Relaxed structures: R-3m YOF(0001) on P21/c LaTaO4(011)

6 cells of YOF(0001) on 1 of LaTaO4(011), with [1-210] along [100]; the film is strained by +1.3% and −4.5% in the plane and +1.8% along its normal. The learned potential PET-MAD placed the film on the substrate, for up to three pairs of terminations. DFT then relaxed up to 6 Å on each side of the interface, with the rest of the substrate held and the rest of the film rigid, and the same atoms of each slab alone.

The interface (36 F, 20 La, 116 O, 20 Ta and 36 Y atoms), relaxed in r2SCAN+rVV10:
228
Lattice="7.6174 0 0 1.5451 9.4532 0 0 0 56" pbc="T T F"
O 2.591 9.056 6.7
O 7.243 8.972 7.228
Ta 8.908 9.394 7.908
La 4.987 9.182 8.008
O 3.904 1.981 8.089
O 6.924 1.786 8.483
O 1.857 5.354 8.614
O 5.715 4.217 8.883
O 1.584 0.616 9.046
La 1.681 2.915 9.079
Ta 5.257 2.49 9.327
O 8.925 8.074 9.318
Ta 8.614 6.218 9.98
O 4.947 0.419 10.089
O 4.596 7.979 10.224
O 3.667 3.297 10.34
La 4.599 5.597 10.373
O 6.84 6.832 10.589
O 8.165 4.476 10.751
La 2.682 9.131 11.143
O 2.317 6.578 11.233
O 1.303 2.045 11.344
O 6.038 2.716 11.281
Ta 6.162 8.567 11.431
Ta 7.658 3.193 12.218
O 3.339 0.183 12.383
O 7.765 9.007 12.439
La 3.632 2.592 12.637
O 4.129 4.985 12.568
O 6.987 4.804 13.224
O 5.706 7.235 13.173
O 1.684 3.715 13.321
O 2.457 8.549 13.469
O 7.319 1.867 13.64
La 1.75 6.114 13.555
Ta 5.312 5.454 13.998
Ta 6.941 0.005 14.304
O 4.934 3.592 14.662
La 4.431 8.798 14.747
O 3.724 6.363 14.833
O 2.951 1.744 14.982
O 5.266 0.655 15.078
O 8.092 7.677 15.129
La 0.977 2.884 15.611
O 0.515 0.452 15.739
O 1.287 5.244 15.829
O 6.038 5.936 15.84
Ta 4.539 2.259 16.103
Ta 7.714 6.472 16.696
O 6.215 2.795 16.96
O 3.348 3.486 16.97
O 4.121 8.278 17.06
La 3.658 5.847 17.188
O 4.161 1.053 17.67
O 6.987 8.075 17.721
O 1.684 6.986 17.818
O 0.912 2.368 17.966
O 7.319 5.138 18.137
La 1.75 9.386 18.052
Ta 5.312 8.726 18.495
Ta 6.941 3.276 18.801
La 2.886 2.616 19.244
O 4.934 6.864 19.16
O 2.179 0.181 19.33
O 2.951 5.016 19.479
O 6.546 1.495 19.626
O 5.266 3.926 19.575
La 8.595 6.155 20.108
O 8.132 3.723 20.236
O 8.905 8.515 20.326
O 6.038 9.207 20.337
Ta 4.539 5.53 20.6
Ta 6.169 0.29 21.193
O 6.215 6.066 21.457
O 3.348 6.758 21.467
O 2.576 2.097 21.557
La 3.658 9.118 21.685
O 5.442 1.894 22.218
O 4.161 4.325 22.167
O 0.139 0.805 22.315
La 7.822 3.204 22.549
O 8.529 5.639 22.463
O 7.319 8.41 22.634
Ta 3.767 2.544 22.992
Ta 6.941 6.548 23.298
O 3.389 0.682 23.657
La 2.886 5.888 23.741
O 2.179 3.452 23.827
O 2.951 8.287 23.976
O 6.546 4.767 24.123
O 5.266 7.198 24.072
La 8.622 9.412 24.669
O 8.109 6.991 24.762
O 7.399 2.358 24.852
O 4.492 3.04 24.852
Ta 4.582 8.804 25.093
Ta 6.156 3.503 25.767
O 6.277 9.233 25.919
O 1.798 0.491 25.989
O 2.417 5.416 26.047
La 2.021 2.831 26.119
O 4.118 7.532 26.606
O 7.737 4.077 26.927
O 5.458 5.13 26.855
La 7.743 6.456 27.011
O 8.606 8.747 27.019
O 5.876 2.142 27.104
Ta 3.661 5.798 27.348
Ta 5.399 0.108 27.906
O 3.311 3.911 28.003
O 3.717 1.003 28.294
O 1.324 1.968 28.276
O 6.467 7.849 28.411
La 2.929 9.084 28.377
O 2.643 6.628 28.657
La 7.026 2.93 29.093
O 6.611 0.635 29.291
Ta 3.011 2.603 29.365
O 4.583 2.963 30.294
O 1.668 3.368 30.422
F 2.592 0.873 30.469
F 2.55 8.548 31.243
F 4.803 5.651 31.398
F 6.837 2.469 31.495
F 8.374 5.685 31.453
F 6.488 8.694 31.496
Y 6.788 0.332 32.451
Y 4.829 3.564 32.493
Y 2.703 6.621 32.485
Y 3.013 0.256 32.555
Y 0.938 3.559 32.556
Y 6.549 6.676 32.554
O 1.132 1.369 33.042
O 4.829 1.411 33.051
O 2.876 4.471 33.054
O 4.571 7.641 33.132
O 8.457 7.699 33.141
O 6.657 4.545 33.157
O 6.772 0.409 34.742
O 2.975 0.356 34.833
O 0.947 3.529 34.847
O 4.758 3.538 34.84
O 2.706 6.641 34.794
O 6.52 6.695 34.821
Y 1.051 1.398 35.365
Y 4.855 1.411 35.374
Y 2.839 4.536 35.402
Y 6.636 4.558 35.429
Y 4.588 7.687 35.412
Y 8.417 7.718 35.386
F 2.893 2.448 36.474
F 6.704 2.445 36.476
F 4.673 5.616 36.491
F 8.479 5.628 36.482
F 2.635 8.76 36.458
F 6.479 8.773 36.468
F 0.981 1.467 37.831
F 4.789 1.467 37.831
F 2.765 4.618 37.831
F 6.574 4.618 37.831
F 4.55 7.769 37.831
F 8.358 7.769 37.831
Y 2.849 2.512 38.911
Y 6.657 2.512 38.911
Y 4.633 5.663 38.911
Y 8.442 5.663 38.911
Y 2.609 8.814 38.911
Y 6.418 8.814 38.911
O 2.95 0.385 39.494
O 6.759 0.385 39.494
O 0.926 3.536 39.494
O 4.735 3.536 39.494
O 2.711 6.688 39.494
O 6.52 6.688 39.494
O 2.841 2.521 41.212
O 6.65 2.521 41.212
O 4.626 5.671 41.212
O 8.434 5.671 41.212
O 2.602 8.823 41.212
O 6.41 8.823 41.212
Y 2.943 0.394 41.795
Y 6.751 0.394 41.795
Y 0.919 3.545 41.795
Y 4.727 3.545 41.795
Y 2.703 6.697 41.795
Y 6.512 6.697 41.795
F 1.002 1.438 42.875
F 4.81 1.438 42.875
F 2.786 4.589 42.875
F 6.595 4.589 42.875
F 4.571 7.74 42.875
F 8.379 7.74 42.875
F 2.925 0.417 44.224
F 6.734 0.417 44.224
F 0.901 3.568 44.224
F 4.709 3.568 44.224
F 2.685 6.719 44.224
F 6.494 6.719 44.224
Y 0.965 1.478 45.317
Y 4.773 1.478 45.317
Y 2.749 4.629 45.317
Y 6.558 4.629 45.317
Y 4.534 7.78 45.317
Y 8.342 7.78 45.317
O 2.851 2.501 45.901
O 6.66 2.501 45.901
O 4.636 5.652 45.901
O 8.445 5.652 45.901
O 2.612 8.803 45.901
O 6.421 8.803 45.901
O 0.939 1.507 47.591
O 4.747 1.507 47.591
O 2.723 4.658 47.591
O 6.532 4.658 47.591
O 4.508 7.809 47.591
O 8.317 7.809 47.591
Y 2.833 2.524 48.184
Y 6.642 2.524 48.184
Y 4.618 5.675 48.184
Y 8.426 5.675 48.184
Y 2.594 8.826 48.184
Y 6.402 8.826 48.184
F 2.868 0.454 49.289
F 6.677 0.454 49.289
F 0.844 3.605 49.289
F 4.653 3.605 49.289
F 2.629 6.756 49.289
F 6.437 6.756 49.289

The strained slab of R-3m YOF(0001) alone (36 F, 36 O and 36 Y atoms), relaxed in r2SCAN+rVV10:
108
Lattice="7.6174 0 0 1.5451 9.4532 0 0 0 32" pbc="T T F"
F 2.954 2.415 7.078
F 6.762 2.415 7.078
F 0.93 5.566 7.078
F 4.737 5.566 7.078
F 2.714 8.717 7.078
F 6.524 8.717 7.078
Y 2.987 0.347 8.184
Y 6.796 0.347 8.183
Y 0.962 3.498 8.184
Y 4.771 3.498 8.183
Y 2.748 6.649 8.183
Y 6.556 6.649 8.183
O 1.073 1.365 8.771
O 4.882 1.365 8.771
O 2.858 4.516 8.772
O 6.666 4.516 8.771
O 4.643 7.667 8.771
O 8.451 7.667 8.771
O 2.969 0.373 10.459
O 6.778 0.373 10.459
O 0.945 3.524 10.459
O 4.754 3.524 10.459
O 2.73 6.675 10.459
O 6.539 6.675 10.459
Y 1.048 1.396 11.046
Y 4.857 1.396 11.045
Y 2.833 4.547 11.046
Y 6.641 4.547 11.046
Y 4.618 7.698 11.046
Y 8.427 7.698 11.045
F 2.898 2.456 12.126
F 6.707 2.456 12.126
F 4.683 5.607 12.126
F 8.491 5.607 12.126
F 2.658 8.758 12.126
F 6.467 8.758 12.126
F 0.988 1.463 13.489
F 4.797 1.463 13.489
F 2.772 4.614 13.489
F 6.581 4.614 13.489
F 4.557 7.765 13.489
F 8.366 7.765 13.489
Y 2.856 2.507 14.569
Y 6.665 2.507 14.569
Y 4.641 5.658 14.569
Y 8.449 5.658 14.569
Y 2.617 8.809 14.569
Y 6.425 8.809 14.569
O 2.958 0.381 15.152
O 6.766 0.381 15.152
O 0.934 3.532 15.152
O 4.742 3.532 15.152
O 2.718 6.683 15.152
O 6.527 6.683 15.152
O 2.848 2.516 16.87
O 6.657 2.516 16.87
O 4.633 5.667 16.87
O 8.442 5.667 16.87
O 2.609 8.818 16.87
O 6.418 8.818 16.87
Y 2.95 0.39 17.453
Y 6.759 0.39 17.453
Y 0.926 3.541 17.453
Y 4.735 3.541 17.453
Y 2.711 6.692 17.453
Y 6.519 6.692 17.453
F 1.009 1.433 18.533
F 4.818 1.433 18.533
F 2.793 4.584 18.533
F 6.602 4.584 18.533
F 4.578 7.735 18.533
F 8.387 7.735 18.533
F 2.932 0.412 19.883
F 6.741 0.412 19.883
F 0.908 3.563 19.883
F 4.717 3.563 19.883
F 2.693 6.714 19.883
F 6.501 6.714 19.883
Y 0.972 1.473 20.975
Y 4.781 1.473 20.975
Y 2.757 4.624 20.975
Y 6.565 4.624 20.975
Y 4.541 7.775 20.975
Y 8.35 7.775 20.975
O 2.859 2.496 21.559
O 6.667 2.496 21.559
O 4.643 5.647 21.559
O 8.452 5.647 21.559
O 2.619 8.798 21.559
O 6.428 8.798 21.559
O 0.946 1.502 23.249
O 4.755 1.502 23.249
O 2.731 4.653 23.249
O 6.539 4.653 23.249
O 4.515 7.804 23.249
O 8.324 7.804 23.249
Y 2.84 2.52 23.842
Y 6.649 2.52 23.842
Y 4.625 5.671 23.842
Y 8.434 5.671 23.842
Y 2.601 8.822 23.842
Y 6.41 8.822 23.842
F 2.875 0.45 24.948
F 6.684 0.45 24.948
F 0.851 3.601 24.948
F 4.66 3.601 24.948
F 2.636 6.752 24.948
F 6.445 6.752 24.948
